Relaxed structures: Fm-3m Ag(111) on P-3m1 CaMg2As2(0001)

7 cells of Ag(111) on 3 of CaMg2As2(0001), with [12-3] along [1-100]; the film is strained by −1.7% and −1.7% in the plane and +1.5% along its normal. The learned potential PET-MAD placed the film on the substrate, for up to three pairs of terminations. DFT then relaxed up to 6 Å on each side of the interface, with the rest of the substrate held and the rest of the film rigid, and the same atoms of each slab alone.

The interface (Ag35As18Ca9Mg18), relaxed in r2SCAN+rVV10:
80
Lattice="0 7.5092 0 -6.5032 -3.7546 0 0 0 44.8" pbc="T T F"
Mg -4.338 -2.499 6.9
Mg -2.171 1.256 6.9
Mg -0.003 5.011 6.9
As -2.17 -1.248 7.519
As -4.337 2.506 7.519
As -0.002 2.506 7.519
Ca -6.5 -3.75 9.353
Ca -4.332 0.004 9.353
Ca -2.164 3.759 9.353
As -4.335 -2.504 11.101
As -2.167 1.251 11.101
As 0 5.006 11.101
Mg -2.168 -1.252 11.919
Mg -4.335 2.503 11.919
Mg 0 2.503 11.919
Mg -4.335 -2.503 13.821
Mg -2.168 1.251 13.821
Mg 0 5.006 13.821
As -2.168 -1.252 14.64
As -4.335 2.503 14.64
As 0 2.503 14.64
Ca -4.335 0 16.42
Ca 0 0 16.42
Ca -2.168 3.755 16.42
As -4.335 -2.503 18.2
As -2.168 1.251 18.2
As 0 5.006 18.2
Mg -2.168 -1.252 19.018
Mg -4.335 2.503 19.018
Mg 0 2.503 19.018
Mg -4.335 -2.503 20.921
Mg -2.168 1.251 20.921
Mg 0 5.006 20.921
As -4.333 2.504 21.731
As -0.001 2.503 21.731
As -2.166 6.256 21.731
Ca -4.335 0 23.489
Ca -6.5 3.752 23.49
Ca -2.163 3.756 23.495
As -2.166 1.239 25.248
As -4.338 -2.495 25.25
As -6.486 1.252 25.26
Mg -4.32 2.508 26.011
Mg -0.002 2.502 26.018
Mg -2.164 6.247 26.014
Ag -4.564 -1.611 28.126
Ag -2.73 0.633 28.108
Ag -5.591 1.097 28.137
Ag -6.462 -3.711 28.331
Ag -3.673 3.254 28.539
Ag -0.879 2.721 28.561
Ag -1.819 5.41 28.558
Ag -4.289 0.045 30.556
Ag -6.099 -2.119 30.758
Ag -1.516 -0.441 30.76
Ag -2.446 2.176 30.822
Ag -5.257 2.692 30.755
Ag -0.556 4.331 30.828
Ag -3.369 4.886 30.822
Ag -3.063 -1.028 33.144
Ag -5.85 -0.492 33.144
Ag -1.204 1.117 33.144
Ag -3.992 1.654 33.144
Ag -2.134 3.799 33.144
Ag -4.921 4.336 33.144
Ag -0.276 5.945 33.144
Ag -6.468 -3.715 35.527
Ag -4.61 -1.569 35.527
Ag -2.752 0.576 35.527
Ag -5.539 1.113 35.527
Ag -0.894 2.722 35.527
Ag -3.681 3.258 35.527
Ag -1.823 5.404 35.527
Ag -6.158 -2.102 37.924
Ag -1.513 -0.493 37.924
Ag -4.3 0.043 37.924
Ag -2.442 2.189 37.924
Ag -5.229 2.725 37.924
Ag -0.584 4.334 37.924
Ag -3.371 4.87 37.924

The strained slab of Fm-3m Ag(111) alone (Ag35), relaxed in r2SCAN+rVV10:
35
Lattice="0 7.5092 0 -6.5032 -3.7546 0 0 0 23.04" pbc="T T F"
Ag -6.453 -3.709 6.741
Ag -4.596 -1.563 6.74
Ag -2.736 0.582 6.74
Ag -5.523 1.12 6.739
Ag -0.879 2.728 6.74
Ag -3.665 3.265 6.741
Ag -1.808 5.41 6.741
Ag -6.138 -2.101 9.143
Ag -1.494 -0.493 9.143
Ag -4.281 0.044 9.14
Ag -2.421 2.19 9.143
Ag -5.209 2.726 9.143
Ag -0.565 4.336 9.142
Ag -3.352 4.871 9.143
Ag -3.041 -1.029 11.522
Ag -5.828 -0.493 11.522
Ag -1.183 1.116 11.522
Ag -3.97 1.653 11.522
Ag -2.112 3.798 11.522
Ag -4.899 4.335 11.522
Ag -0.254 5.944 11.522
Ag -6.447 -3.716 13.905
Ag -4.589 -1.57 13.905
Ag -2.731 0.575 13.905
Ag -5.518 1.112 13.905
Ag -0.872 2.721 13.905
Ag -3.66 3.257 13.905
Ag -1.802 5.403 13.905
Ag -6.137 -2.103 16.301
Ag -1.492 -0.494 16.301
Ag -4.279 0.042 16.301
Ag -2.421 2.188 16.301
Ag -5.208 2.724 16.301
Ag -0.563 4.333 16.301
Ag -3.35 4.869 16.301
